Relaxed surfaces of GaNi3TeSe (P63mc)

Miller indices refer to the conventional cell with roughly a = 3.9 Å, c = 16.0 Å. A slab's termination, or an adsorbate's site, needn't be the most stable one. Unless it was free, the lattice is the bulk crystal's, which may come from another functional.

A (0001) slab (4 Ga, 12 Ni, 4 Se and 4 Te atoms), relaxed in r2SCAN with the first 14 atoms held:
24
Lattice="3.9182 0 0 -1.9591 3.3933 0 0 0 42.9525" pbc="T T F"
Te 0 2.262 11.951
Se 1.959 1.131 15.084
Ni 0 0 16.049
Ni 1.959 1.131 17.384
Ga 0 2.262 17.434
Ni 0 0 18.693
Te 1.959 1.131 19.908
Se 0 2.262 23.045
Ni 0 0 24.014
Ni 0 2.262 25.343
Ga 1.959 1.131 25.39
Ni 0 0 26.65
Te 0 2.262 27.866
Se 1.959 1.131 30.999
Se 0 2.262 7.132
Ni 0 0 8.09
Ni 0 2.262 9.425
Ga 1.959 1.131 9.48
Ni 0 0 10.738
Ni 0 0 31.957
Ni 1.959 1.131 33.299
Ga 0 2.262 33.345
Ni 0 0 34.603
Te 1.959 1.131 35.819
